Relaxed structures: Ag2CdGeTe3S

The Ag and Cd atoms of Ag2CdGeTe3S were arranged in different patterns on the sites that they share. All patterns used one cell of 16 atoms with 6 of these sites, and the atoms and the lattice relaxed.

Ag2CdGeTe3S (P1), P1 order with 67% unlike pairs, relaxed in HSE06 (VASP):
16
Lattice="-3.2102 3.08 -6.0253 3.1481 -3.2115 -6.0607 -6.2963 -6.2296 -0.0987" pbc="T T T"
Te -4.923 -4.73 -10.568
Te -1.531 -1.696 -10.509
Ge -6.468 -3.282 -9.061
Ag -3.128 -6.249 -9.045
Ge -0.141 -3.313 -9.03
Ag -3.159 0.012 -8.978
S -7.767 -4.615 -7.784
S -1.439 -4.646 -7.752
Te -4.921 -1.795 -7.582
Te 1.407 -1.826 -7.55
Ag -9.318 -3.294 -6.278
Cd -0.095 -6.18 -6.171
Cd -6.423 -6.149 -6.203
Ag -2.991 -3.325 -6.246
Te -4.648 -4.745 -4.516
Te -1.743 -1.549 -4.476

Ag2CdGeTe3S (P1), P1 order with 67% unlike pairs, relaxed in PBEsol (VASP):
16
Lattice="-3.1515 3.0454 -6.0023 3.0935 -3.1577 -6.0301 -6.1591 -6.1168 -0.088" pbc="T T T"
Te -4.779 -4.669 -10.525
Te -1.504 -1.587 -10.475
Ag -3.061 -6.141 -8.971
Ge -0.144 -3.254 -8.998
Ge -6.346 -3.211 -9.028
Ag -3.104 0.019 -8.913
S -7.669 -4.551 -7.737
S -1.467 -4.595 -7.707
Te 1.425 -1.779 -7.489
Te -4.777 -1.736 -7.52
Ag -9.098 -3.214 -6.252
Cd -6.285 -6.008 -6.172
Ag -2.896 -3.257 -6.221
Cd -0.083 -6.051 -6.142
Te -4.555 -4.589 -4.503
Te -1.67 -1.554 -4.464

Ag2CdGeTe3S (P1), P1 order with 67% unlike pairs, relaxed in r2SCAN (VASP):
16
Lattice="-3.1967 3.0819 -6.017 3.1436 -3.2006 -6.0504 -6.2705 -6.2126 -0.0875" pbc="T T T"
Te -4.887 -4.711 -10.554
Te -1.521 -1.647 -10.49
Ag -3.133 -6.229 -9.007
Ge -6.444 -3.259 -9.044
Ge -0.138 -3.294 -9.017
Ag -3.168 0.019 -8.947
S -7.75 -4.609 -7.772
S -1.445 -4.644 -7.745
Te -4.879 -1.784 -7.545
Te 1.427 -1.819 -7.518
Ag -9.255 -3.294 -6.263
Cd -6.387 -6.113 -6.186
Cd -0.082 -6.147 -6.159
Ag -2.949 -3.329 -6.236
Te -4.63 -4.694 -4.5
Te -1.725 -1.545 -4.477

Ag2CdGeTe3S (Cm), Cm order with 67% unlike pairs, relaxed in HSE06 (VASP):
{"group": "Cm", "cell": {"a": 8.632, "b": 8.827, "c": 7.535, "beta": 123.83}, "sites": [["Ag", "4b", 0.2509, 0.2758, 0.9786], ["Cd", "2a", 0.2687, 0, 0.5127], ["Ge", "2a", 0.2447, 0.5, 0.5111], ["S", "2a", 0.1369, 0.5, 0.7239], ["Te", "2a", 0.1091, 0, 0.7641], ["Te", "4b", 0.1352, 0.2671, 0.2584]]}

Ag2CdGeTe3S (Cm), Cm order with 67% unlike pairs, relaxed in PBEsol (VASP):
{"group": "Cm", "cell": {"a": 8.591, "b": 8.779, "c": 7.384, "beta": 124.6}, "sites": [["Ag", "4b", 0.257, 0.2765, 0.976], ["Cd", "2a", 0.2619, 0, 0.5156], ["Ge", "2a", 0.2388, 0.5, 0.5105], ["S", "2a", 0.1315, 0.5, 0.7308], ["Te", "2a", 0.1113, 0, 0.7755], ["Te", "4b", 0.137, 0.2642, 0.2507]]}

Ag2CdGeTe3S (Cm), Cm order with 67% unlike pairs, relaxed in r2SCAN (VASP):
{"group": "Cm", "cell": {"a": 8.643, "b": 8.834, "c": 7.499, "beta": 124.22}, "sites": [["Ag", "4b", 0.249, 0.2772, 0.0228], ["Cd", "2a", 0.2429, 0, 0.4858], ["Ge", "2a", 0.2646, 0.5, 0.4891], ["S", "2a", 0.3731, 0.5, 0.2752], ["Te", "2a", 0.3967, 0, 0.2294], ["Te", "4b", 0.3675, 0.2663, 0.7445]]}

Ag2CdGeTe3S (P1), P1 order with 50% unlike pairs, relaxed in HSE06 (VASP):
16
Lattice="-3.1921 3.1092 -6.1297 3.0827 -3.1848 -6.1726 -6.2162 -6.1506 -0.0967" pbc="T T T"
Te -4.822 -4.569 -10.795
Te -1.552 -1.677 -10.769
Ge -6.376 -3.202 -9.292
Ag -3.119 -6.078 -9.202
Cd -3.175 0.012 -9.174
Ge -0.209 -3.176 -9.133
S -7.712 -4.501 -7.93
S -1.47 -4.515 -7.903
Te 1.414 -1.753 -7.677
Te -4.972 -1.688 -7.663
Ag -3.016 -3.232 -6.399
Cd -6.31 -6.014 -6.319
Ag -0.201 -6.019 -6.344
Ag -9.189 -3.137 -6.328
Te -4.598 -4.635 -4.566
Te -1.78 -1.445 -4.565

Ag2CdGeTe3S (P1), P1 order with 50% unlike pairs, relaxed in PBEsol (VASP):
16
Lattice="-3.1516 3.0851 -6.0293 3.0531 -3.1417 -6.0671 -6.1351 -6.0734 -0.0813" pbc="T T T"
Te -4.659 -4.458 -10.636
Te -1.489 -1.564 -10.625
Ge -6.315 -3.16 -9.134
Ag -3.13 -6.037 -9.027
Ge -0.22 -3.153 -8.985
Cd -3.165 -0.002 -8.988
S -7.668 -4.472 -7.758
S -1.509 -4.517 -7.759
Te -4.924 -1.656 -7.463
Te 1.436 -1.744 -7.504
Ag -2.966 -3.193 -6.314
Cd -6.232 -5.927 -6.198
Ag -0.127 -5.848 -6.244
Ag -8.973 -3.039 -6.212
Te -4.551 -4.513 -4.496
Te -1.754 -1.468 -4.52

Ag2CdGeTe3S (P1), P1 order with 50% unlike pairs, relaxed in r2SCAN (VASP):
16
Lattice="-3.1826 3.1144 -6.0971 3.089 -3.1736 -6.1394 -6.2069 -6.1387 -0.0802" pbc="T T T"
Te -4.742 -4.492 -10.731
Te -1.49 -1.603 -10.721
Ge -6.381 -3.189 -9.232
Ag -3.17 -6.106 -9.129
Ge -0.208 -3.181 -9.087
Cd -3.197 -0.006 -9.108
S -7.725 -4.51 -7.873
S -1.489 -4.535 -7.873
Te 1.428 -1.775 -7.594
Te -4.982 -1.68 -7.575
Ag -3.002 -3.241 -6.385
Cd -6.302 -5.993 -6.273
Ag -0.138 -5.914 -6.303
Ag -9.068 -3.079 -6.274
Te -1.778 -1.461 -4.559
Te -4.599 -4.595 -4.537

Ag2CdGeTe3S (Cm), Cm order with 50% unlike pairs, relaxed in PBEsol (VASP):
{"group": "Cm", "cell": {"a": 12.035, "b": 8.81, "c": 8.671, "beta": 91.23}, "sites": [["Ag", "2a", 0.0002, 0, 0.7724], ["Ag", "2a", 0.486, 0, 0.2506], ["Ag", "4b", 0.2728, 0.2762, 0.0129], ["Cd", "4b", 0.2541, 0.2305, 0.507], ["Ge", "2a", 0.001, 0, 0.2355], ["Ge", "2a", 0.4966, 0, 0.7312], ["S", "2a", 0.3849, 0, 0.5074], ["S", "2a", 0.3927, 0.5, 0.0221], ["Te", "2a", 0.3682, 0, 0.9696], ["Te", "2a", 0.3824, 0.5, 0.4904], ["Te", "4b", 0.121, 0.2465, 0.2417], ["Te", "4b", 0.1242, 0.2607, 0.7664]]}

Ag2CdGeTe3S (Cm), Cm order with 50% unlike pairs, relaxed in r2SCAN (VASP):
{"group": "Cm", "cell": {"a": 12.079, "b": 8.928, "c": 8.819, "beta": 91.22}, "sites": [["Ag", "2a", 0.0047, 0.5, 0.2253], ["Ag", "2a", 0.0184, 0, 0.753], ["Ag", "4b", 0.2335, 0.2761, 0.9882], ["Cd", "4b", 0.2506, 0.2312, 0.493], ["Ge", "2a", 0.0045, 0.5, 0.7632], ["Ge", "2a", 0.0095, 0, 0.2683], ["S", "2a", 0.1112, 0.5, 0.972], ["S", "2a", 0.1192, 0, 0.4874], ["Te", "2a", 0.1222, 0.5, 0.5125], ["Te", "2a", 0.1366, 0, 0.0343], ["Te", "4b", 0.3823, 0.2642, 0.2369], ["Te", "4b", 0.3844, 0.2424, 0.7563]]}
